Relaxed structures from a DFT study of SiCl4 adsorbed on amorphous SiO2 with 2.1 OSiMe3 and 2.1 OH per nm²

They can include metastable forms and reference structures, such as a clean host or a free molecule. Learned potentials proposed many of the starting structures, and made any amorphous part.

A slab (C9Cl4H36O60Si33), relaxed in r2SCAN+rVV10 with the first 34 atoms held:
142
Lattice="12.0481 0 0 -0.1842 12.0409 0 0 0 35" pbc="T T F"
H 6.495 8.504 5
H 1.397 2.37 5.221
H 5.891 4.253 5.189
H 11.44 11.547 5.236
O 0.269 11.591 5.618
O 0.771 2.226 5.933
O 8.161 3.645 6.092
H 10.633 4.226 6.212
Si 6.606 3.958 6.436
Si 6.571 8.685 6.449
Si 0.771 0.764 6.654
O 7.192 10.182 6.744
H 2.94 4.14 6.884
Si 9.444 3.98 7.027
O 5.941 2.668 7.147
O 7.549 7.546 7.092
O 5.076 8.57 7.086
O 2.237 0.405 7.21
O 6.488 5.182 7.481
O 9.145 0.083 7.704
O 11.695 0.874 7.784
O 9.067 5.368 7.81
O 3.884 10.753 7.875
O 9.703 2.679 7.951
Si 7.654 6.183 7.968
Si 7.948 10.878 8
Si 3.326 0.06 8.346
Si 10.2 1.178 8.301
Si 4.285 9.267 8.312
O 8.806 9.659 8.647
O 2.967 8.441 8.835
O 6.863 11.426 9.101
O 5.329 9.28 9.562
O 2.308 11.819 9.685
Si 3.022 4.284 8.326
O 3.033 5.882 8.448
O 4.476 1.161 8.662
Si 5.372 2.511 8.669
O 4.389 3.74 8.994
O 1.811 3.566 9.134
O 7.34 6.424 9.544
Si 2.862 7.012 9.555
O 6.547 2.629 9.798
O 10.341 1.087 9.906
O 1.412 6.773 10.24
Si 9.187 9.483 10.211
O 10.677 10.016 10.442
O 11.76 3.243 10.573
O 4.136 7.025 10.572
Si 1.329 3.289 10.66
O 9.021 7.97 10.72
Si 7.085 11.483 10.713
O 9.069 3.166 10.778
Si 10.474 2.339 10.936
Si 4.964 8.395 10.913
Si 7.624 2.446 10.999
Si 7.682 7.091 10.975
Si 1.992 0.274 11.132
O 7.923 0.862 11.082
O 8.15 10.348 11.092
O 1.986 1.905 11.222
O 0.3 11.818 11.333
O 6.405 7.97 11.505
O 1.766 4.558 11.601
Si 1.19 6.083 11.692
O 5.809 11.312 11.7
Si 11.396 10.6 11.759
O 3.975 9.229 11.883
O 8.019 6.067 12.177
O 11.715 6.041 12.255
O 0.203 9.347 12.321
O 2.701 11.576 12.262
O 10.727 1.81 12.436
O 7.158 2.842 12.508
O 1.911 7.16 12.691
O 10.308 11.222 12.796
Si 3.318 10.246 12.962
Si 1.084 8.43 13.324
Si 5.884 11.336 13.354
Si 10.262 0.656 13.47
Si 8.316 6.401 13.744
H 7.289 9.589 13.662
O 8.733 1.029 13.844
Si 7.366 1.891 13.825
O 6.155 0.823 13.861
Si 11.44 6.242 13.861
O 2.219 9.453 13.873
O 7.147 10.521 13.904
O 4.494 10.746 13.936
O 8.054 8.002 13.978
O 9.867 6.142 14.122
O -0.003 7.719 14.313
H 7.409 4.592 14.749
O 0.156 5.101 14.68
O 7.367 5.563 14.729
H 8.586 8.401 14.677
O 11.144 0.684 14.814
Cl 4.69 7.442 14.978
O 7.287 2.831 15.135
H 10.468 9.613 15.164
H 4.266 3.033 15.313
H 8.96 10.498 15.49
H 2.068 3.009 15.709
H 0.452 2.321 15.79
H 4.922 4.608 15.778
C 9.95 10.252 15.885
H 1.102 10.773 15.851
C 4.755 3.584 16.12
Si 10.937 11.807 16.202
C 1.136 3.018 16.274
Si 0.399 4.715 16.278
H 5.382 0.485 16.419
H 2.494 5.984 16.448
Si 6.364 2.765 16.545
H 10.094 4.059 16.613
C 0.637 11.368 16.641
H 1.44 0.211 16.8
Si 4.975 8.167 16.838
H 9.827 9.688 16.813
H 1.128 6.985 16.949
H 7.045 0.416 17.001
H 4.072 3.617 16.971
C 1.553 5.98 17.003
Cl 6.727 9.173 16.959
C 6.116 0.99 17.051
C 10.787 4.735 17.122
H 10.338 5.732 17.111
H 9.32 1.129 17.179
H 1.349 2.659 17.284
Cl 3.464 9.418 17.321
C 10.301 0.792 17.523
H 7.567 4.705 17.489
H 0.658 10.771 17.557
H 10.891 1.679 17.761
C 7.313 3.701 17.836
H 1.786 5.768 18.049
H 5.76 0.942 18.084
H 8.239 3.19 18.107
H 10.858 4.418 18.166
Cl 5.039 6.639 18.17
H 10.157 0.223 18.445
H 6.712 3.803 18.744

A slab (C9Cl4H36O60Si33), relaxed in r2SCAN+rVV10 with the first 34 atoms held:
142
Lattice="12.0481 0 0 -0.1842 12.0409 0 0 0 35" pbc="T T F"
H 6.495 8.504 5
H 1.397 2.37 5.221
H 5.891 4.253 5.189
H 11.44 11.547 5.236
O 0.269 11.591 5.618
O 0.771 2.226 5.933
O 8.161 3.645 6.092
H 10.633 4.226 6.212
Si 6.606 3.958 6.436
Si 6.571 8.685 6.449
Si 0.771 0.764 6.654
O 7.192 10.182 6.744
H 2.94 4.14 6.884
Si 9.444 3.98 7.027
O 5.941 2.668 7.147
O 7.549 7.546 7.092
O 5.076 8.57 7.086
O 2.237 0.405 7.21
O 6.488 5.182 7.481
O 9.145 0.083 7.704
O 11.695 0.874 7.784
O 9.067 5.368 7.81
O 3.884 10.753 7.875
O 9.703 2.679 7.951
Si 7.654 6.183 7.968
Si 7.948 10.878 8
Si 3.326 0.06 8.346
Si 10.2 1.178 8.301
Si 4.285 9.267 8.312
O 8.806 9.659 8.647
O 2.967 8.441 8.835
O 6.863 11.426 9.101
O 5.329 9.28 9.562
O 2.308 11.819 9.685
Si 3.013 4.297 8.332
O 3.015 5.893 8.459
O 4.472 1.162 8.66
Si 5.364 2.514 8.665
O 4.383 3.744 8.99
O 1.803 3.604 9.163
O 7.316 6.447 9.524
Si 2.856 7.02 9.575
O 6.538 2.614 9.796
O 10.343 1.098 9.907
Si 9.206 9.476 10.209
O 1.42 6.787 10.292
O 10.684 10.033 10.463
O 11.74 3.262 10.577
O 4.147 7.023 10.572
Si 1.309 3.32 10.684
O 9.017 7.967 10.72
Si 7.102 11.476 10.701
O 9.043 3.163 10.796
Si 10.459 2.353 10.94
Si 4.973 8.394 10.913
Si 7.605 2.429 11.004
Si 7.676 7.079 10.961
Si 2.018 0.297 11.139
O 7.939 0.849 11.074
O 8.178 10.352 11.104
O 1.984 1.929 11.221
O 0.33 11.83 11.377
O 6.417 7.979 11.51
O 1.71 4.58 11.657
O 5.85 11.263 11.701
Si 1.182 6.126 11.762
Si 11.41 10.617 11.783
O 3.966 9.24 11.852
O 7.99 5.987 12.09
O 0.23 9.361 12.314
O 2.779 11.631 12.257
O 10.723 1.823 12.435
O 11.719 6.146 12.352
O 7.083 2.765 12.503
O 1.949 7.2 12.733
O 10.311 11.245 12.824
Si 3.361 10.273 12.943
Si 1.137 8.493 13.343
H 7.955 10.231 13.332
Si 5.948 11.219 13.348
Si 10.28 0.696 13.5
H 4.337 3.298 13.712
Si 8.342 6.162 13.68
Si 7.327 1.841 13.835
O 9.722 7.021 13.803
O 7.138 10.235 13.847
O 6.203 0.689 13.883
O 8.738 1.045 13.88
H 5.178 4.845 13.901
Si 11.26 6.557 13.883
O 2.249 9.537 13.869
O 4.566 10.65 13.938
H 6.967 7.858 14.25
C 4.628 4.065 14.435
O 8.663 4.75 14.351
O 7.143 6.932 14.449
O 0.092 7.855 14.394
H 8.005 4.141 14.725
O 11.166 0.752 14.832
H 3.711 4.519 14.82
O 11.558 5.34 14.868
O 7.086 2.774 15.132
H 10.479 9.684 15.249
Cl 4.155 7.498 15.677
H 8.992 10.523 15.72
Si 5.646 3.348 15.818
H 4.459 1.181 15.904
H 0.463 2.686 15.853
H 1.181 10.961 15.89
C 10.03 10.332 16.006
H 1.851 3.755 16.057
Si 10.982 11.915 16.253
C 0.875 3.487 16.47
Si 11.791 4.962 16.465
H 6.649 5.486 16.549
C 4.776 1.926 16.637
H 9.636 3.77 16.729
C 0.711 11.573 16.664
H 1.47 0.456 16.754
H 1.494 6.672 16.857
H 10.008 9.769 16.944
C 6.184 4.63 17.045
H 9.319 1.175 17.247
H 3.885 2.28 17.163
C 10.138 4.595 17.236
H 9.483 5.468 17.166
C 0.54 6.412 17.322
H -0.096 7.3 17.282
Si 4.777 8.531 17.3
Cl 6.788 8.729 17.26
Cl 3.93 10.363 17.324
H 5.419 1.429 17.367
H 1.036 3.099 17.479
C 10.329 0.897 17.561
H 5.323 4.998 17.609
H 0.799 11.03 17.609
H 10.876 1.816 17.774
H 6.899 4.213 17.759
H 10.243 4.337 18.293
H 0.731 6.184 18.373
H 10.243 0.333 18.494
Cl 4.226 7.526 18.973

A slab (C9Cl4H36O60Si33), relaxed in r2SCAN+rVV10 with the first 34 atoms held:
142
Lattice="12.0481 0 0 -0.1842 12.0409 0 0 0 35" pbc="T T F"
H 6.495 8.504 5
H 1.397 2.37 5.221
H 5.891 4.253 5.189
H 11.44 11.547 5.236
O 0.269 11.591 5.618
O 0.771 2.226 5.933
O 8.161 3.645 6.092
H 10.633 4.226 6.212
Si 6.606 3.958 6.436
Si 6.571 8.685 6.449
Si 0.771 0.764 6.654
O 7.192 10.182 6.744
H 2.94 4.14 6.884
Si 9.444 3.98 7.027
O 5.941 2.668 7.147
O 7.549 7.546 7.092
O 5.076 8.57 7.086
O 2.237 0.405 7.21
O 6.488 5.182 7.481
O 9.145 0.083 7.704
O 11.695 0.874 7.784
O 9.067 5.368 7.81
O 3.884 10.753 7.875
O 9.703 2.679 7.951
Si 7.654 6.183 7.968
Si 7.948 10.878 8
Si 3.326 0.06 8.346
Si 10.2 1.178 8.301
Si 4.285 9.267 8.312
O 8.806 9.659 8.647
O 2.967 8.441 8.835
O 6.863 11.426 9.101
O 5.329 9.28 9.562
O 2.308 11.819 9.685
Si 3.012 4.297 8.333
O 3.012 5.893 8.461
O 4.473 1.162 8.661
Si 5.364 2.514 8.666
O 4.383 3.745 8.989
O 1.803 3.602 9.163
O 7.315 6.448 9.524
Si 2.854 7.02 9.577
O 6.538 2.615 9.796
O 10.342 1.097 9.907
Si 9.206 9.476 10.209
O 1.419 6.788 10.296
O 10.684 10.031 10.461
O 11.741 3.26 10.577
O 4.147 7.023 10.572
Si 1.309 3.32 10.685
O 9.016 7.967 10.719
Si 7.102 11.475 10.701
O 9.043 3.162 10.798
Si 10.459 2.351 10.941
Si 4.972 8.394 10.912
Si 7.605 2.428 11.005
Si 7.675 7.08 10.96
Si 2.018 0.297 11.139
O 7.938 0.848 11.073
O 8.179 10.352 11.104
O 1.984 1.929 11.221
O 0.33 11.83 11.374
O 6.416 7.979 11.51
O 1.71 4.58 11.656
O 5.85 11.261 11.7
Si 1.181 6.125 11.765
Si 11.413 10.614 11.78
O 3.964 9.239 11.851
O 7.989 5.986 12.087
O 0.237 9.36 12.306
O 2.778 11.63 12.258
O 10.725 1.819 12.436
O 11.719 6.143 12.357
O 7.083 2.762 12.505
O 1.949 7.198 12.736
O 10.316 11.24 12.824
Si 3.359 10.273 12.943
Si 1.137 8.493 13.342
H 7.953 10.224 13.328
Si 5.948 11.215 13.347
Si 10.282 0.691 13.499
H 4.318 3.228 13.746
Si 8.338 6.16 13.678
Si 7.33 1.835 13.834
O 9.717 7.019 13.804
O 7.136 10.227 13.843
O 6.205 0.683 13.882
O 8.739 1.036 13.874
H 5.128 4.793 13.915
Si 11.257 6.559 13.886
O 2.249 9.537 13.87
O 4.565 10.648 13.937
H 6.949 7.85 14.238
O 8.657 4.745 14.346
O 7.135 6.926 14.445
O 0.086 7.861 14.391
C 4.602 4.006 14.461
H 7.997 4.139 14.721
O 11.163 0.748 14.834
H 3.68 4.442 14.854
O 11.556 5.349 14.88
O 7.092 2.764 15.134
H 10.467 9.686 15.261
Cl 4.124 7.449 15.663
H 8.977 10.524 15.717
Si 5.652 3.319 15.835
H 0.451 2.704 15.884
H 1.163 10.964 15.93
H 4.506 1.132 15.954
C 10.013 10.336 16.012
H 1.836 3.769 16.122
Si 10.961 11.92 16.261
C 0.85 3.503 16.512
Si 11.77 4.982 16.483
H 6.632 5.477 16.532
C 4.818 1.888 16.677
H 9.612 3.793 16.727
C 0.685 11.58 16.695
H 1.443 0.464 16.787
H 1.47 6.694 16.885
C 6.184 4.621 17.042
H 9.983 9.776 16.952
H 9.286 1.185 17.226
H 3.928 2.23 17.212
C 10.109 4.62 17.237
H 9.455 5.493 17.159
C 0.511 6.436 17.34
H 11.923 7.323 17.291
Si 4.734 8.485 17.289
Cl 6.744 8.696 17.258
Cl 3.874 10.309 17.311
H 5.48 1.409 17.402
H 0.986 3.113 17.523
C 10.293 0.911 17.553
H 5.325 4.986 17.611
H 0.761 11.042 17.643
H 10.837 1.832 17.765
H 6.913 4.223 17.753
H 10.203 4.365 18.296
H 0.692 6.21 18.395
H 10.198 0.353 18.488
Cl 4.181 7.474 18.959

A slab (C9Cl4H36O60Si33), relaxed in r2SCAN+rVV10 with the first 34 atoms held:
142
Lattice="12.0481 0 0 -0.1842 12.0409 0 0 0 35" pbc="T T F"
H 6.495 8.504 5
H 1.397 2.37 5.221
H 5.891 4.253 5.189
H 11.44 11.547 5.236
O 0.269 11.591 5.618
O 0.771 2.226 5.933
O 8.161 3.645 6.092
H 10.633 4.226 6.212
Si 6.606 3.958 6.436
Si 6.571 8.685 6.449
Si 0.771 0.764 6.654
O 7.192 10.182 6.744
H 2.94 4.14 6.884
Si 9.444 3.98 7.027
O 5.941 2.668 7.147
O 7.549 7.546 7.092
O 5.076 8.57 7.086
O 2.237 0.405 7.21
O 6.488 5.182 7.481
O 9.145 0.083 7.704
O 11.695 0.874 7.784
O 9.067 5.368 7.81
O 3.884 10.753 7.875
O 9.703 2.679 7.951
Si 7.654 6.183 7.968
Si 7.948 10.878 8
Si 3.326 0.06 8.346
Si 10.2 1.178 8.301
Si 4.285 9.267 8.312
O 8.806 9.659 8.647
O 2.967 8.441 8.835
O 6.863 11.426 9.101
O 5.329 9.28 9.562
O 2.308 11.819 9.685
Si 3.022 4.283 8.323
O 3.037 5.88 8.441
O 4.474 1.16 8.661
Si 5.366 2.51 8.66
O 4.386 3.738 8.995
O 1.81 3.56 9.124
O 7.348 6.416 9.546
Si 2.86 7.01 9.547
O 6.558 2.624 9.761
O 10.34 1.093 9.908
O 1.397 6.771 10.209
Si 9.185 9.493 10.215
O 10.661 10.051 10.48
O 11.758 3.242 10.559
Si 1.326 3.286 10.649
O 4.132 7.019 10.567
O 9.034 7.973 10.702
Si 7.084 11.488 10.716
O 9.06 3.175 10.775
Si 10.467 2.351 10.935
Si 4.976 8.382 10.909
Si 7.615 2.449 10.972
Si 7.704 7.086 10.972
Si 1.992 0.273 11.134
O 7.929 0.868 11.07
O 8.139 10.344 11.099
O 1.991 1.908 11.221
O 0.294 11.839 11.348
O 6.415 7.95 11.5
O 1.752 4.565 11.582
Si 1.162 6.085 11.659
O 5.824 11.325 11.725
Si 11.37 10.645 11.799
O 3.998 9.22 11.883
O 11.693 6.036 12.238
O 8.076 6.073 12.172
O 2.693 11.556 12.259
O 10.719 1.853 12.446
O 7.076 2.857 12.446
O 0.16 9.39 12.386
O 1.885 7.17 12.65
O 10.299 11.293 12.841
Si 3.33 10.231 12.957
Si 1.069 8.429 13.32
Si 5.884 11.358 13.382
Si 10.222 0.733 13.504
Si 8.379 6.436 13.734
H 7.324 9.634 13.728
O 8.686 1.121 13.831
Si 7.298 1.955 13.791
O 6.126 0.848 13.884
Si 11.468 6.196 13.864
O 8.236 8.062 13.914
O 2.24 9.415 13.859
O 4.492 10.748 13.934
H 3.291 5.282 14.026
O 7.145 10.559 13.972
H 2.922 3.557 14.076
O 9.899 6.059 14.155
O 0.007 7.682 14.31
H 8.863 8.466 14.526
O 0.23 5.063 14.644
C 3.039 4.453 14.691
H 7.219 4.738 14.653
O 7.338 5.703 14.707
O 11.05 0.805 14.882
H 10.687 9.645 14.94
O 7.191 2.982 15.027
H 1.399 11.393 15.101
H 3.894 4.297 15.354
Cl 4.876 7.659 15.41
H 9.226 10.423 15.586
Si 1.503 4.798 15.681
C 10.277 10.191 15.791
H 0.721 2.502 16.029
C 1.008 11.508 16.112
Si 11.219 11.774 16.108
H 2.016 7.177 16.223
H 9.89 2.872 16.397
H 7.819 0.376 16.544
H 1.711 0.308 16.576
Si 7.439 2.833 16.682
C 1.022 3.316 16.692
H 9.246 4.49 16.694
H 10.325 9.538 16.666
H 1.274 10.604 16.666
C 1.704 6.29 16.777
H 6.14 0.756 16.903
C 9.168 3.44 16.989
C 7.171 1.043 17.119
H 6.218 4.933 17.078
Si 5.299 8.578 17.151
Cl 7.267 9.048 17.232
H 1.845 2.967 17.32
H 0.174 3.55 17.339
H 0.765 6.525 17.286
Cl 4.195 10.259 17.343
H 5.166 3.537 17.355
C 6.177 3.925 17.497
H 2.459 6.097 17.542
C 10.874 0.43 17.748
H 9.796 0.578 17.813
H 11.365 1.381 17.958
H 9.452 3.357 18.04
H 7.353 0.854 18.18
H 10.977 11.768 18.535
H 6.357 4.002 18.572
Cl 4.884 7.339 18.703

A slab (C9Cl4H36O60Si33), relaxed in r2SCAN+rVV10 with the first 34 atoms held:
142
Lattice="12.0481 0 0 -0.1842 12.0409 0 0 0 35" pbc="T T F"
H 6.495 8.504 5
H 1.397 2.37 5.221
H 5.891 4.253 5.189
H 11.44 11.547 5.236
O 0.269 11.591 5.618
O 0.771 2.226 5.933
O 8.161 3.645 6.092
H 10.633 4.226 6.212
Si 6.606 3.958 6.436
Si 6.571 8.685 6.449
Si 0.771 0.764 6.654
O 7.192 10.182 6.744
H 2.94 4.14 6.884
Si 9.444 3.98 7.027
O 5.941 2.668 7.147
O 7.549 7.546 7.092
O 5.076 8.57 7.086
O 2.237 0.405 7.21
O 6.488 5.182 7.481
O 9.145 0.083 7.704
O 11.695 0.874 7.784
O 9.067 5.368 7.81
O 3.884 10.753 7.875
O 9.703 2.679 7.951
Si 7.654 6.183 7.968
Si 7.948 10.878 8
Si 3.326 0.06 8.346
Si 10.2 1.178 8.301
Si 4.285 9.267 8.312
O 8.806 9.659 8.647
O 2.967 8.441 8.835
O 6.863 11.426 9.101
O 5.329 9.28 9.562
O 2.308 11.819 9.685
Si 3.024 4.284 8.323
O 3.047 5.882 8.434
O 4.473 1.159 8.66
Si 5.365 2.508 8.658
O 4.386 3.736 8.997
O 1.809 3.569 9.126
O 7.349 6.414 9.546
Si 2.86 7.008 9.543
O 6.562 2.62 9.75
O 10.342 1.095 9.909
O 1.39 6.759 10.191
Si 9.188 9.497 10.216
O 10.661 10.057 10.497
O 11.756 3.248 10.558
Si 1.324 3.289 10.649
O 4.13 7.017 10.565
O 9.038 7.976 10.693
Si 7.083 11.489 10.716
O 9.058 3.176 10.773
Si 10.466 2.355 10.934
Si 4.976 8.379 10.907
Si 7.613 2.448 10.965
Si 7.709 7.088 10.968
Si 1.997 0.27 11.139
O 7.93 0.868 11.072
O 8.137 10.343 11.098
O 1.986 1.906 11.213
O 0.304 11.826 11.375
O 6.417 7.947 11.497
O 1.748 4.569 11.585
Si 1.153 6.091 11.649
O 5.822 11.326 11.722
Si 11.359 10.65 11.825
O 3.998 9.218 11.879
O 11.689 6.038 12.242
O 8.096 6.084 12.17
O 2.712 11.56 12.261
O 10.717 1.864 12.447
O 7.055 2.865 12.427
O 0.118 9.389 12.444
O 1.877 7.188 12.622
O 10.28 11.315 12.851
Si 3.338 10.228 12.957
Si 1.066 8.423 13.336
Si 5.891 11.362 13.38
Si 10.205 0.757 13.511
H 2.671 3.264 13.689
Si 8.39 6.466 13.729
H 7.368 9.67 13.726
O 8.675 1.167 13.841
Si 7.272 1.978 13.782
O 6.114 0.856 13.875
Si 11.473 6.172 13.874
O 8.288 8.096 13.895
O 2.242 9.415 13.857
O 4.512 10.723 13.937
O 7.176 10.595 13.957
O 9.9 6.056 14.17
O 0.038 7.643 14.34
H 1.426 2.254 14.436
H 8.942 8.49 14.486
C 2.211 2.988 14.639
H 7.15 4.814 14.609
O 0.207 5.008 14.631
O 7.303 5.772 14.684
H 3.204 6.094 14.675
O 11.033 0.83 14.89
H 10.702 9.691 14.945
O 7.131 3.022 15
H 2.978 2.498 15.247
H 1.411 11.391 15.166
Si 1.512 4.473 15.51
C 2.775 5.837 15.645
H 9.247 10.399 15.687
C 10.317 10.206 15.827
H 2.34 6.744 16.074
Si 11.215 11.819 16.127
C 1.013 11.625 16.154
H 3.598 5.53 16.296
H 9.834 2.769 16.355
H 1.669 0.512 16.489
H 9.312 4.446 16.492
Cl 5.878 8.591 16.546
H 7.694 0.449 16.611
Si 7.401 2.92 16.652
H 10.437 9.542 16.686
H 1.324 10.827 16.832
C 9.165 3.442 16.896
H 6.029 0.893 16.974
H 6.27 5.079 17.007
H 0.068 3.269 17.093
C 7.073 1.16 17.162
C 0.862 4.011 17.191
H 5.165 3.729 17.304
C 6.189 4.082 17.446
Cl 8.695 7.134 17.509
H 0.443 4.877 17.71
C 10.827 0.467 17.759
H 9.748 0.623 17.789
H 1.648 3.589 17.822
H 9.464 3.449 17.947
H 11.314 1.411 18.006
Si 7.126 8.278 18.091
H 7.265 1.014 18.228
H 6.369 4.17 18.52
H 10.895 11.79 18.545
Cl 7.847 10.044 18.774
Cl 6.142 7.342 19.593

A slab (C9Cl4H36O60Si33), relaxed in r2SCAN+rVV10 with the first 34 atoms held:
142
Lattice="12.0481 0 0 -0.1842 12.0409 0 0 0 35" pbc="T T F"
H 6.495 8.504 5
H 1.397 2.37 5.221
H 5.891 4.253 5.189
H 11.44 11.547 5.236
O 0.269 11.591 5.618
O 0.771 2.226 5.933
O 8.161 3.645 6.092
H 10.633 4.226 6.212
Si 6.606 3.958 6.436
Si 6.571 8.685 6.449
Si 0.771 0.764 6.654
O 7.192 10.182 6.744
H 2.94 4.14 6.884
Si 9.444 3.98 7.027
O 5.941 2.668 7.147
O 7.549 7.546 7.092
O 5.076 8.57 7.086
O 2.237 0.405 7.21
O 6.488 5.182 7.481
O 9.145 0.083 7.704
O 11.695 0.874 7.784
O 9.067 5.368 7.81
O 3.884 10.753 7.875
O 9.703 2.679 7.951
Si 7.654 6.183 7.968
Si 7.948 10.878 8
Si 3.326 0.06 8.346
Si 10.2 1.178 8.301
Si 4.285 9.267 8.312
O 8.806 9.659 8.647
O 2.967 8.441 8.835
O 6.863 11.426 9.101
O 5.329 9.28 9.562
O 2.308 11.819 9.685
Si 3.025 4.284 8.322
O 3.049 5.882 8.432
O 4.473 1.159 8.66
Si 5.365 2.508 8.658
O 4.386 3.736 8.997
O 1.809 3.57 9.125
O 7.349 6.414 9.545
Si 2.86 7.008 9.541
O 6.563 2.619 9.75
O 10.343 1.096 9.909
O 1.391 6.757 10.188
Si 9.188 9.497 10.216
O 10.66 10.057 10.497
O 11.756 3.248 10.557
Si 1.324 3.289 10.648
O 4.13 7.017 10.565
O 9.038 7.975 10.693
Si 7.083 11.489 10.716
O 9.058 3.176 10.773
Si 10.466 2.356 10.934
Si 4.977 8.378 10.907
Si 7.614 2.448 10.965
Si 7.71 7.088 10.968
Si 1.998 0.27 11.139
O 7.931 0.868 11.072
O 8.136 10.343 11.098
O 1.986 1.906 11.212
O 0.305 11.827 11.375
O 6.417 7.946 11.497
O 1.749 4.569 11.585
Si 1.153 6.091 11.647
O 5.822 11.327 11.723
Si 11.359 10.65 11.825
O 4 9.217 11.879
O 11.69 6.038 12.241
O 8.096 6.082 12.169
O 2.712 11.559 12.261
O 10.718 1.865 12.447
O 7.055 2.863 12.428
O 0.119 9.389 12.443
O 1.877 7.189 12.619
O 10.282 11.315 12.852
Si 3.339 10.227 12.958
Si 1.067 8.423 13.336
Si 5.892 11.362 13.38
Si 10.208 0.757 13.511
H 2.648 3.231 13.682
Si 8.393 6.464 13.727
H 7.371 9.669 13.72
O 8.677 1.165 13.841
Si 7.274 1.977 13.783
O 6.117 0.855 13.878
Si 11.475 6.17 13.872
O 8.292 8.095 13.892
O 2.243 9.414 13.857
O 4.512 10.723 13.938
O 7.177 10.593 13.956
O 9.902 6.054 14.168
O 0.04 7.641 14.339
H 1.397 2.242 14.446
H 8.947 8.488 14.481
C 2.193 2.968 14.638
H 7.152 4.814 14.612
O 0.211 5.006 14.628
H 3.217 6.064 14.63
O 7.306 5.771 14.686
O 11.037 0.832 14.889
O 7.136 3.021 15.001
H 10.706 9.691 14.95
H 2.959 2.474 15.243
H 1.415 11.4 15.152
Si 1.519 4.469 15.501
C 2.797 5.819 15.608
H 9.252 10.407 15.686
C 10.322 10.21 15.829
H 2.38 6.735 16.036
C 1.022 11.623 16.144
Si 11.224 11.821 16.126
H 3.627 5.506 16.249
H 9.849 2.777 16.348
H 1.681 0.504 16.488
H 9.32 4.452 16.486
Cl 5.917 8.642 16.514
H 7.72 0.448 16.607
Si 7.415 2.917 16.652
H 10.436 9.548 16.691
H 1.335 10.816 16.811
C 9.178 3.447 16.89
H 6.054 0.884 16.974
H 6.274 5.07 17.014
H 0.08 3.295 17.113
C 7.096 1.155 17.16
C 0.88 4.033 17.193
H 5.18 3.714 17.323
C 6.204 4.073 17.455
Cl 8.7 7.133 17.502
H 0.471 4.909 17.704
C 10.846 0.474 17.759
H 9.767 0.631 17.796
H 1.669 3.614 17.823
H 9.48 3.455 17.94
H 11.337 1.418 18
Si 7.138 8.291 18.073
H 7.292 1.009 18.226
H 6.392 4.165 18.527
H 10.918 11.799 18.546
Cl 7.87 10.039 18.791
Cl 6.118 7.35 19.549
